Relaxed structures: amorphous SiO2/HfO2 with an oxide layer of 50% Al and 50% Ce

Each slab has the added oxide between SiO2 below and HfO2 above. Learned potentials melted, quenched and relaxed it. DFT then relaxed only its middle, for up to 12 steps.

A slab (Al4Ce4Hf24O110Si24), relaxed in r2SCAN:
166
Lattice="10.5 0 0 0 10.5 0 0 0 29" pbc="T T F"
O 7.487 4.775 5.268
O 4.785 4.361 5.377
O 6.222 2.207 5.54
O 2.153 3.563 5.737
O 9.976 4.324 5.701
O 9.567 6.902 5.733
Si 6.265 3.812 5.826
O 0.274 1.742 6.027
Si 8.825 5.439 6.031
O 1.538 8.068 5.953
O 9.984 9.557 6.122
O 6.051 10.086 6.1
O 8.296 1.01 6.194
Si 0.625 3.317 6.271
Si 3.409 4.463 6.26
O 2.889 5.972 6.282
O 4.306 8.141 6.357
Si 6.728 1.001 6.524
Si 10.488 8.053 6.471
Si 9.77 0.587 6.614
Si 2.859 7.511 6.722
Si 5.507 8.925 7.103
O 6.395 3.799 7.447
O 8.242 5.737 7.517
O 6.797 7.999 7.541
O 0.604 3.731 7.825
O 3.838 4.085 7.794
O 0.049 7.833 8.123
O 9.853 0.628 8.221
O 6.477 1.127 8.152
Si 7.15 6.618 8.334
O 2.609 7.785 8.305
O 4.895 9.647 8.422
Si 5.287 4.387 8.456
O 5.663 5.964 8.522
Si 1.264 8.116 9.181
Si 5.878 0.096 9.31
Si 0.34 3.295 9.305
O 9.242 3.17 9.578
Si 0.084 0.549 9.671
O 1.067 1.877 9.681
O 7.793 7.137 9.715
O 0.928 9.631 9.784
O 5.493 3.733 9.916
O 7.132 9.765 9.925
O 0.825 4.599 10.072
O 1.509 7.057 10.422
O 4.963 0.674 10.53
Si 7.564 8.403 10.727
O 9.494 0.968 10.864
Si 1.738 5.535 10.938
Si 8.946 2.516 11.039
O 3.167 4.756 11.115
Si 6.234 3.935 11.345
O 7.401 2.805 11.434
O 8.902 8.616 11.577
O 6.525 5.483 11.659
O 6.261 8.062 11.661
Si 4.186 0.759 11.968
O 3.248 2.123 11.951
O 9.81 3.422 12.073
O 3.076 10.08 12.244
Si 3.562 3.677 12.283
O 5.182 3.588 12.542
O 1.165 5.387 12.469
Si 5.869 6.737 12.528
O 9.315 6.124 12.691
O 4.263 6.655 12.799
Si 10.149 4.791 12.872
Al 9.778 7.83 12.855
O 1.085 8.238 13
O 5.286 0.823 13.179
Si 1.974 9.593 13.365
O 0.953 0.235 13.787
O 3.065 4.102 13.773
O 8.452 0.587 14.036
O 6.573 6.846 13.963
Al 6.755 0.631 14.198
Ce 2.567 6.557 14.175
O 10.307 4.221 14.371
O 9.122 8.277 14.435
O 2.965 8.97 14.589
Al 10.018 0.447 14.761
Al 7.404 8.08 14.803
O 6.275 9.518 14.986
Ce 4.457 2.949 15.233
O 6.373 1.831 15.475
O 0.56 6.448 15.61
O 3.681 0.984 15.768
Hf 4.431 9.649 15.842
O 10.303 1.849 15.908
O 3.414 6.248 15.94
O 10.293 9.811 16.199
Ce 0.529 4.027 16.262
O 2.619 3.119 16.361
O 7.77 7.511 16.399
Hf 9.975 7.854 16.493
O 4.43 8.353 17.33
O 5.012 2.965 17.453
O 8.402 5.031 17.644
O 4.943 0.247 17.75
Hf 10.308 0.886 17.676
O 1.785 0.121 17.766
Ce 6.848 1.529 17.784
Hf 3.128 1.646 17.832
O 1.692 5.201 17.8
O 8.383 10.444 17.75
O 5.199 5.73 17.933
O 1.404 7.917 17.875
Hf 7.093 6.526 17.997
Hf 3.148 6.705 17.959
O 8.988 2.383 18.312
O 1.091 2.494 18.33
O 9.169 7.713 18.449
Hf 5.078 4.151 19.247
O 6.639 8.118 19.187
Hf 8.531 4.034 19.347
Hf 1.741 9.3 19.307
Hf 4.966 9.323 19.273
O 3.426 2.891 19.41
O 6.705 2.921 19.426
Hf 1.687 4.077 19.428
Hf 8.374 9.266 19.372
O 3.37 8.052 19.577
O 10.325 10.256 19.656
O 3.319 0.119 19.804
O 6.728 0.077 19.811
O 3.321 5.399 19.779
O 6.929 5.39 19.833
O 10.327 4.879 19.855
O 1.567 4.124 21.474
O 5.069 4.121 21.473
O 8.564 4.123 21.472
O 1.571 9.374 21.479
O 5.064 9.372 21.472
O 8.566 9.372 21.475
O 1.566 1.402 21.671
O 5.065 1.4 21.671
O 8.566 1.399 21.669
O 5.067 6.649 21.667
O 1.567 6.652 21.669
O 8.567 6.651 21.669
Hf 3.315 0.287 21.96
Hf 6.814 0.287 21.957
Hf 10.316 0.289 21.96
Hf 3.316 5.537 21.955
Hf 6.816 5.537 21.956
Hf 10.316 5.539 21.956
Hf 1.566 2.875 23.059
Hf 5.066 2.875 23.06
Hf 8.565 2.875 23.057
Hf 1.568 8.123 23.061
Hf 5.067 8.124 23.057
Hf 8.567 8.124 23.06
O 3.317 4.17 23.431
O 6.816 4.171 23.433
O 10.313 4.171 23.43
O 3.32 9.419 23.437
O 6.814 9.421 23.432
O 10.315 9.42 23.435
O 3.314 1.728 23.486
O 6.816 1.729 23.482
O 10.316 1.73 23.484
O 3.318 6.976 23.482
O 6.817 6.978 23.481
O 10.318 6.978 23.483

A slab (Al4Ce4Hf24O110Si24), relaxed in r2SCAN:
166
Lattice="10.5 0 0 0 10.5 0 0 0 29" pbc="T T F"
O 8.751 1.072 5.24
O 0.899 1.515 5.356
O 9.747 3.645 5.447
O 7.981 8.925 5.517
O 6.188 0.344 5.717
O 9.071 6.394 5.723
O 3.649 1.097 5.771
Si 9.928 2.061 5.827
Si 7.746 10.481 5.957
O 7.373 4.471 6.096
Si 8.949 4.845 6.229
Si 2.13 1.106 6.355
Si 8.864 7.868 6.399
O 10.311 8.581 6.478
Si 5.07 1.144 6.57
O 5.533 2.681 6.736
O 1.906 10.106 6.931
Si 6.373 3.944 7.246
O 9.815 1.931 7.456
O 2.064 2.247 7.488
O 8.029 0.079 7.563
O 5.334 5.141 7.587
Si 0.784 9.171 7.615
O 9.45 4.824 7.786
O 8.181 7.773 7.884
O 4.922 0.519 8.07
O 1.421 7.861 8.3
Si 9.256 0.728 8.395
O 7.304 3.575 8.54
O 10.433 10.126 8.627
O 3.167 4.187 8.737
Si 4.35 5.271 8.856
O 3.718 6.763 8.935
Si 2.384 2.801 8.951
Si 8.444 4.623 9.07
O 1.143 5.622 9.315
Si 2.119 6.918 9.345
Si 7.872 7.491 9.434
O 7.568 5.914 9.499
Si 4.493 0.67 9.619
O 3.208 1.624 9.704
O 8.891 1.271 9.858
O 1.158 3.117 9.951
O 6.621 8.356 9.992
O 4.266 9.633 10.091
O 9.438 4.337 10.31
O 5.043 4.857 10.272
O 9.196 7.772 10.334
Si 0.549 4.552 10.376
O 5.595 1.288 10.659
O 2.011 7.481 10.847
Si 5.363 8.782 10.932
Si 9.191 0.935 11.416
O 4.647 7.503 11.553
O 9.842 9.965 11.569
Si 5.199 4.212 11.747
O 0.964 5.208 11.822
Si 9.456 8.422 11.797
O 6.725 3.741 12.028
Si 6.131 0.806 12.135
O 7.742 1.009 12.157
Si 1.447 6.733 12.166
O 5.804 9.719 12.193
O 10.057 1.975 12.255
O 4.03 3.189 12.251
O 0.177 7.643 12.622
O 8.263 8.205 12.825
O 4.938 5.351 12.905
Si 4.31 6.824 12.96
O 2.686 6.769 13.218
O 5.74 1.601 13.49
Ce 7.661 2.995 13.842
Al 0.122 1.678 13.91
O 0.879 3.253 14.202
O 5.041 7.476 14.205
O 1.116 0.346 14.347
Ce 4.004 3.005 14.434
O 9.01 1.723 14.754
Ce 9.006 7.544 14.758
O 0.59 5.911 14.867
O 7.427 6.201 14.9
O 4.184 10.112 14.99
Al 5.434 8.931 15.127
O 6.018 3.777 15.173
Si 0.325 4.336 15.241
O 7.099 9.366 15.27
O 3.753 5.136 15.479
O 9.246 4.177 15.571
Hf 2.421 10.35 15.711
Hf 5.744 5.83 15.824
O 2.779 1.983 15.875
O 9.607 9.033 16.001
Hf 2.179 6.216 16.21
O 2.212 8.255 16.199
O 1.263 4.21 16.613
O 5.286 7.838 16.554
Al 8.103 9.755 16.62
O 8.129 0.785 17.481
Ce 8.919 2.897 17.454
O 6.505 5.727 17.68
O 0.287 1.761 17.846
O 0.783 6.641 17.766
O 2.378 10.42 17.765
Hf 2.135 2.628 17.872
O 3.434 6.471 17.866
O 7.798 8.435 17.884
O 3.941 2.088 18.18
Hf 2.12 8.329 18.303
Hf 5.726 8.158 18.427
O 7.186 3.004 18.633
O 5.89 10.155 18.645
O 9.2 4.592 18.884
O 0.323 9.112 18.854
Al 9.135 8.49 19.052
O 3.864 8.893 19.134
O 1.994 4.311 19.206
Hf 3.971 0.517 19.377
Hf 7.277 0.942 19.449
Hf 6.948 4.932 19.448
Hf 0.292 5.669 19.444
Hf 0.101 0.555 19.529
Hf 3.653 5.477 19.599
O 5.166 4.275 19.735
O 8.755 9.981 19.829
O 1.989 1.453 19.905
O 9.132 1.9 19.974
O 5.582 6.841 19.951
O 2 6.954 20.03
O 9.221 7.01 19.956
O 5.506 1.593 20.142
O 0.262 0.496 21.639
O 3.764 0.492 21.637
O 7.267 0.49 21.637
O 0.27 5.747 21.644
O 3.762 5.74 21.642
O 7.263 5.741 21.639
O 0.265 3.025 21.83
O 3.765 3.017 21.834
O 7.267 3.017 21.833
O 0.267 8.273 21.833
O 3.765 8.266 21.836
O 7.266 8.267 21.834
Hf 2.013 1.906 22.119
Hf 5.514 1.904 22.121
Hf 9.017 1.905 22.123
Hf 2.015 7.154 22.128
Hf 5.515 7.153 22.125
Hf 9.017 7.156 22.123
Hf 0.266 4.49 23.225
Hf 3.764 4.489 23.225
Hf 7.266 4.489 23.223
Hf 0.266 9.743 23.223
Hf 3.766 9.74 23.221
Hf 7.267 9.74 23.222
O 2.014 0.535 23.592
O 5.515 0.533 23.594
O 9.014 0.533 23.598
O 2.013 3.341 23.649
O 5.516 3.341 23.647
O 2.015 5.784 23.604
O 5.513 5.782 23.597
O 9.012 5.782 23.595
O 5.516 8.592 23.648
O 9.017 3.341 23.651
O 2.015 8.594 23.652
O 9.017 8.591 23.65

A slab (Al4Ce4Hf24O110Si24), relaxed in r2SCAN:
166
Lattice="10.5 0 0 0 10.5 0 0 0 30" pbc="T T F"
O 8.5 3.417 5.373
O 6.526 1.433 5.892
Si 7.221 2.867 6.293
O 3.839 0.305 6.461
O 5.876 3.805 6.506
Si 9.366 3.855 6.763
Si 5.399 0.698 6.858
O 9.153 5.465 6.915
O 0.466 3.497 6.983
O 6.089 9.77 7.126
O 1.533 9.385 7.312
Si 2.679 0.043 7.609
O 8.234 2.994 7.645
O 3.312 3.668 7.606
O 7.688 7.738 7.703
O 1.906 1.447 7.841
Si 4.943 3.433 7.816
Si 1.785 3.06 7.908
O 5.182 1.82 8.048
Si 8.811 6.591 8.036
O 10.291 7.312 8.228
Si 6.584 8.789 8.293
Si 1.046 8.331 8.491
O 2.461 7.602 8.935
O 5.242 8.067 8.916
O 5.672 4.279 8.996
O 3.459 9.999 8.955
O 8.081 5.749 9.233
O 7.314 9.8 9.342
O 1.367 3.552 9.404
Si 3.756 8.474 9.487
O 0.505 9.265 9.705
Si 6.922 4.847 9.894
O 7.627 3.566 10.594
Si 7.577 9.877 10.929
Si 1.409 3.393 11.007
O 6.35 5.901 10.989
O 3.814 8.631 11.097
Si 0.029 8.934 11.247
O 7.719 0.944 11.294
O 2.916 2.888 11.304
O 8.913 9.069 11.32
O 5.484 2.379 11.488
O 0.461 2.224 11.627
Si 7.103 2.413 11.588
O 1.056 4.848 11.63
O 6.34 9.203 11.709
O 0.439 7.441 11.792
Si 4.24 3.164 12.155
O 4.405 4.765 12.174
O 0.691 10.086 12.15
Si 4.912 8.759 12.296
Si 5.612 5.796 12.412
Si 0.375 5.993 12.569
Si 0.599 1.067 12.79
O 4.949 7.216 12.847
O 7.561 2.748 13.1
O 9.413 5.562 13.067
O 1.947 1.27 13.648
O 6.574 5.43 13.626
O 4.567 9.601 13.621
O 4.089 2.67 13.674
O 9.888 1.194 13.827
O 1.284 6.041 13.975
Al 8.241 1.55 14.168
Si 2.748 2.376 14.508
O 7.509 0.057 14.702
Ce 8.22 4.736 14.686
O 1.669 3.579 14.772
Ce 3.545 6.838 15.028
O 4.115 5.097 15.155
Si 1.128 5.036 15.306
O 8.412 2.624 15.555
Ce 5.373 10.034 15.622
O 10.13 4.663 15.743
O 2.635 8.583 15.828
O 10.101 9.053 15.82
O 3.104 1.817 15.944
Al 8.602 9.838 15.959
O 5.873 2.025 16.23
O 5.326 7.672 16.164
O 1.822 5.847 16.516
O 7.375 8.791 16.543
O 7.669 6.064 16.566
Ce 0.199 2.195 16.79
Si 6.731 7.367 16.913
Al 4.345 2.094 17.122
Al 7.412 2.172 17.087
Hf 1.097 8.722 17.053
O 8.522 0.669 17.166
O 1.198 0.294 17.332
O 4.603 0.234 17.436
O 1.313 3.491 17.781
O 8.156 3.53 17.935
O 0.272 7.141 18.273
O 6.629 7.106 18.5
O 4.036 2.956 18.585
Hf 8.133 5.372 18.68
Hf 1.383 5.452 18.703
O 2.481 8.784 18.749
O 6.693 1.605 18.782
O 10.154 1.632 18.927
O 3.467 5.864 19.039
O 10.082 9.482 18.972
O 6.756 9.613 19.097
O 6.218 4.73 19.196
O 10.039 4.778 19.171
Hf 8.456 0.284 19.308
Hf 1.278 0.21 19.432
Hf 5.097 0.302 19.444
O 3.153 0.759 19.555
Si 4.838 5.407 19.79
O 8.476 6.888 20.186
Hf 10.225 7.93 20.304
Hf 3.136 2.628 20.426
Hf 6.707 2.937 20.396
Hf 10.154 3.076 20.4
Hf 3.078 7.868 20.39
Hf 6.774 8.081 20.381
O 1.404 6.752 20.497
O 1.575 4.129 20.581
O 5.073 6.803 20.613
O 8.379 1.718 20.695
O 1.256 1.708 20.793
O 8.295 4.221 20.845
O 4.823 9.292 20.79
O 5.102 1.709 20.857
O 4.643 4.221 20.905
O 1.372 9.309 20.936
O 8.445 9.371 20.904
O 3.137 2.996 22.53
O 6.634 3 22.532
O 10.14 3.004 22.528
O 3.139 8.248 22.521
O 6.638 8.251 22.525
O 10.138 8.253 22.529
O 3.14 0.275 22.723
O 6.64 0.279 22.718
O 10.14 0.28 22.715
O 3.138 5.522 22.717
O 6.64 5.526 22.72
O 10.137 5.53 22.726
Hf 1.385 4.411 23.012
Hf 4.888 4.407 23.011
Hf 8.389 4.414 23.013
Hf 1.389 9.662 23.007
Hf 4.89 9.661 23.007
Hf 8.39 9.662 23.008
Hf 3.139 1.745 24.114
Hf 6.64 1.745 24.113
Hf 10.14 1.747 24.11
Hf 3.14 6.995 24.105
Hf 6.639 6.998 24.108
Hf 10.139 7 24.114
O 1.387 0.597 24.536
O 4.892 0.598 24.535
O 8.39 0.597 24.536
O 1.385 3.039 24.486
O 4.884 3.04 24.49
O 8.391 3.038 24.483
O 1.391 5.849 24.537
O 4.889 5.849 24.531
O 8.387 5.85 24.542
O 1.391 8.29 24.48
O 4.888 8.29 24.479
O 8.388 8.292 24.481

A slab (Al4Ce4Hf24O110Si24), relaxed in r2SCAN:
166
Lattice="10.5 0 0 0 10.5 0 0 0 29" pbc="T T F"
O 1.021 2.878 5.389
O 8.848 3.365 5.369
O 9.662 0.844 5.519
O 8.934 8.699 5.516
O 3.728 3.622 5.554
O 1.872 5.429 5.576
O 8.555 5.945 5.598
O 5.6 1.878 5.857
Si 10.038 2.383 5.909
O 6.349 4.383 5.851
Si 2.183 3.877 5.984
Si 7.954 4.515 6.115
O 3.03 7.819 6.203
Si 5.149 3.364 6.302
Si 9.135 7.288 6.318
Si 8.817 10.15 6.251
O 4.617 9.996 6.371
O 7.244 10.468 6.368
Si 1.817 6.752 6.531
O 0.26 7.228 6.495
Si 5.798 0.552 6.747
Si 4.233 8.568 7.038
O 5.679 7.827 7.233
O 10.024 2.492 7.537
O 2.139 3.711 7.605
O 8.171 4.303 7.73
O 8.223 7.359 7.676
O 9.385 9.998 7.752
O 4.959 3.397 7.93
O 2.187 6.271 8.042
O 5.723 0.973 8.329
Si 6.803 7.678 8.402
Si 9.48 3.697 8.478
O 1.15 9.013 8.55
O 0.044 4.913 8.581
Si 1.66 4.864 8.637
O 3.749 8.803 8.552
Si 10.202 9.527 9.033
Si 5.331 2.403 9.11
O 6.525 6.186 9.181
Si 2.455 8.791 9.532
O 6.861 8.728 9.618
O 9.144 3.123 9.924
O 6.454 3.353 9.908
O 9.388 8.509 9.955
O 10.463 0.26 10.077
O 4.104 2.366 10.146
O 2.309 4.577 10.081
Si 6.339 4.996 10.254
O 1.583 2.176 10.415
O 2.556 10.184 10.371
O 2.206 7.54 10.498
Si 1.349 0.652 10.828
Si 2.804 3.158 10.766
Si 8.019 8.747 10.78
O 4.927 5.203 11.013
O 7.483 5.064 11.489
O 7.747 10.132 11.599
O 8.208 7.516 11.805
Ce 8.359 2.678 11.868
O 2.899 3.494 12.303
Ce 1.458 6.478 12.275
O 1.252 0.55 12.437
Si 4.807 5.647 12.602
Si 7.507 6.322 12.613
O 9.841 3.114 12.751
O 5.977 6.744 12.843
O 3.41 6.345 12.893
O 0.857 8.411 12.863
Si 7.939 10.228 13.266
Si 0.586 9.902 13.371
O 9.534 10.248 13.397
O 5.125 4.39 13.555
O 7.412 1.165 13.789
Al 3.777 3.326 13.793
O 0.237 5.707 13.865
O 7.288 8.927 13.919
O 8.174 5.833 13.98
O 3.899 1.664 14.298
Si 9.525 5.552 14.939
O 1.206 10.063 14.854
O 2.754 3.807 15.136
O 2.274 6.771 15.406
O 9.483 4.061 15.588
Ce 2.42 1.471 15.674
O 6.61 3.275 15.679
Hf 7.123 1.371 15.962
Ce 7.131 8.404 15.959
Hf 2.062 8.571 16.049
O 5.964 10.261 16.049
Al 2.309 5.18 16.092
O 9.432 6.711 16.103
O 8.564 10.299 16.11
O 5.799 6.418 16.224
O 3.413 10.06 16.203
Al 6.093 4.706 16.391
O 0.52 1.503 17.232
O 1.028 4.637 17.173
O 0.596 8.857 17.363
Hf 9.921 3.413 17.456
O 8.473 1.808 17.646
O 3.334 5.283 17.552
O 3.176 1.547 17.735
O 5.907 1.574 17.781
O 3.097 8.154 17.776
O 5.679 8.514 17.845
Hf 9.774 10.392 17.778
O 8.455 8.349 17.865
Hf 4.628 10.458 17.91
O 8.835 5.078 18.044
Al 9.563 6.794 18.004
O 5.896 4.723 18.12
Hf 4.664 6.703 18.16
O 0.681 6.759 18.887
Hf 1.964 4.946 19.1
O 0.594 3.279 19.188
Hf 7.211 1.459 19.303
Hf 1.883 1.635 19.266
Hf 1.781 8.519 19.281
O 0.803 10.345 19.334
Hf 7.353 5.141 19.411
Hf 7.088 8.538 19.427
O 6.075 10.284 19.541
O 8.586 10.389 19.539
O 6.082 6.788 19.608
O 3.329 10.214 19.607
O 3.214 6.687 19.744
O 8.578 6.841 19.735
O 3.066 3.328 19.753
O 7.963 3.266 19.809
O 5.01 1.545 21.342
O 10.257 1.542 21.323
O 5.007 5.043 21.341
O 10.257 5.037 21.326
O 5.01 8.539 21.341
O 10.257 8.543 21.325
O 2.481 1.541 21.529
O 7.728 1.538 21.526
O 2.483 5.037 21.532
O 7.728 5.04 21.52
O 2.484 8.543 21.531
O 7.729 8.538 21.517
Hf 3.599 3.289 21.828
Hf 8.846 3.29 21.805
Hf 3.6 6.791 21.825
Hf 8.848 6.789 21.804
Hf 3.598 10.292 21.824
Hf 8.846 10.289 21.803
Hf 1.005 1.539 22.913
Hf 6.264 1.537 22.924
Hf 1.009 5.036 22.914
Hf 6.265 5.039 22.921
Hf 1.009 8.54 22.912
Hf 6.266 8.536 22.919
O 2.157 3.286 23.349
O 4.97 3.293 23.301
O 7.413 3.29 23.337
O 10.214 3.288 23.279
O 2.155 6.789 23.341
O 4.969 6.79 23.301
O 7.413 6.789 23.335
O 10.216 6.79 23.279
O 2.154 10.289 23.345
O 4.969 10.292 23.296
O 7.412 10.283 23.338
O 10.213 10.295 23.278

A slab (Al4Ce4Hf24O110Si24), relaxed in r2SCAN:
166
Lattice="10.5 0 0 0 10.5 0 0 0 29" pbc="T T F"
O 0.058 4.29 5.11
O 0.013 8.662 5.102
O 9.067 2.102 5.219
O 8.322 10.027 5.181
O 1.52 6.485 5.353
O 8.272 7.332 5.376
O 2.578 8.879 5.442
O 6.614 1.457 5.5
O 2.605 4.09 5.475
O 8.034 4.657 5.572
Si 9.26 3.594 5.779
Si 1.323 4.971 5.85
Si 1.286 8.006 5.83
Si 9.034 8.709 5.752
Si 8.101 0.973 5.855
O 4.821 10.1 5.865
O 4.25 2.17 5.959
O 4.728 7.453 5.996
O 4.949 4.838 6.298
Si 3.943 8.838 6.292
Si 5.319 1.043 6.355
Si 3.852 3.66 6.388
Si 8.076 6.075 6.379
Si 5.199 6.271 7.002
O 6.773 6.34 7.263
O 9.481 3.463 7.396
O 1.049 8.034 7.443
O 9.126 8.83 7.376
O 8.233 0.871 7.478
O 1.112 4.947 7.478
O 9.29 6.03 7.461
O 5.707 0.946 7.946
O 3.523 3.583 7.948
O 3.565 8.89 7.871
Si 10.117 4.784 8.1
O 4.507 6.543 8.45
Si 10.39 8.672 8.379
Si 7.152 0.854 8.697
O 1.491 1.993 8.724
O 0.297 10.147 8.977
Si 3.862 7.905 9.101
Si 2.701 3.005 9.194
O 7.216 9.899 9.424
O 9.844 7.785 9.623
O 7.411 2.049 9.703
O 9.931 4.612 9.672
O 6.635 4.52 9.818
Si 0.814 0.937 9.866
O 2.598 7.563 9.989
O 5.16 8.405 9.953
O 3.722 2.238 10.147
O 2.189 4.279 10.057
Ce 6.891 6.553 10.124
O 10.195 1.99 10.474
Si 6.071 9.647 10.573
O 5.289 0.496 10.654
Si 7.047 3.233 10.726
Si 9.939 3.524 10.932
O 1.69 0.406 11.102
Si 9.79 7.891 11.275
Si 4.56 1.743 11.421
O 8.42 3.581 11.524
O 8.658 6.722 11.617
Si 2.291 7.458 11.617
O 5.806 2.817 11.713
Si 2.125 4.433 11.686
O 0.703 7.406 11.819
O 6.706 9.051 11.871
O 9.37 9.299 11.859
O 0.536 4.112 11.983
O 6.132 6.28 11.963
O 2.711 5.942 12.08
O 3.007 8.684 12.298
O 3.167 3.518 12.461
Al 2.534 10.359 12.582
O 3.945 0.977 12.692
Al 8.021 9.499 12.982
Al 7.574 6.507 13.064
Ce 4.773 4.705 13.617
O 7.275 4.955 13.829
O 7.914 0.453 13.89
O 7.889 7.983 13.912
O 2.178 10.408 14.294
O 4.857 3.034 14.705
O 4.687 6.036 15.106
Ce 4.413 0.973 15.231
O 10.422 8.82 15.184
Si 8.051 4.672 15.258
O 8.867 3.265 15.357
O 9.044 5.924 15.363
Hf 8.311 1.087 15.708
O 5.173 9.712 15.659
Hf 8.785 7.902 15.842
O 10.371 1.127 15.976
Hf 1.194 10.072 15.977
O 1.245 4.574 16.41
O 6.879 4.611 16.398
O 6.421 1.498 16.492
O 8.083 9.791 16.538
O 2.648 1.017 16.635
O 6.873 7.551 16.657
Hf 10.451 3.183 16.877
Hf 5.373 6.227 17.014
O 2.015 8.618 17.488
Hf 6.23 9.392 17.481
O 9.698 7.492 17.567
O 3.456 5.652 17.711
O 8.587 2.156 17.752
Hf 6.49 3.1 17.847
Ce 1.153 6.216 17.793
O 4.471 2.895 18.055
O 4.913 7.9 18.133
O 9.966 4.641 18.214
O 0.856 2.121 18.356
O 4.556 10.465 18.362
Hf 2.953 1.583 18.519
O 5.846 5.067 18.607
Hf 3.4 8.926 18.958
O 10.206 9.958 19.029
O 7.344 9.225 19.184
Hf 9.198 8.378 19.316
Hf 9.62 1.405 19.369
Hf 3.995 4.689 19.417
O 2.374 0.063 19.704
O 6.692 2.834 19.758
O 10.451 6.624 19.81
O 2.762 3.131 19.946
Al 9.684 4.914 19.955
O 2.608 5.988 20.104
O 9.25 3.162 20.287
O 8.486 0.623 20.905
O 3.469 8.708 21.026
O 0.536 1.166 21.084
O 0.423 4.502 21.239
O 8.545 5.476 21.278
O 8.717 8.307 21.334
O 5.128 4.69 21.394
O 6.032 8.064 21.476
Hf 1.635 2.859 21.64
Hf 6.62 3.171 21.661
Hf 7.061 9.91 21.743
Hf 1.921 10.014 21.675
O 5.925 1.25 21.816
Hf 1.527 6.12 21.897
O 1.069 8.089 22.012
O 2.948 1.409 22.167
Hf 7.199 6.593 22.423
Hf 9.619 1.095 22.586
O 2.563 4.316 22.646
O 8.253 2.59 22.707
Hf 9.408 4.403 22.803
Hf 4.407 8.23 22.878
Hf 9.792 8.373 23.044
O 7.13 4.666 23.109
O 3.111 6.643 23.105
Hf 4.534 1 23.249
O 0.215 2.783 23.229
Hf 4.417 4.903 23.209
O 0.44 10.145 23.196
O 10.491 6.063 23.289
O 8.441 10.051 23.251
O 3.212 9.792 23.408
O 5.725 9.811 23.369
O 5.496 6.616 23.642
O 4.865 2.95 23.724
O 8.258 7.351 23.816
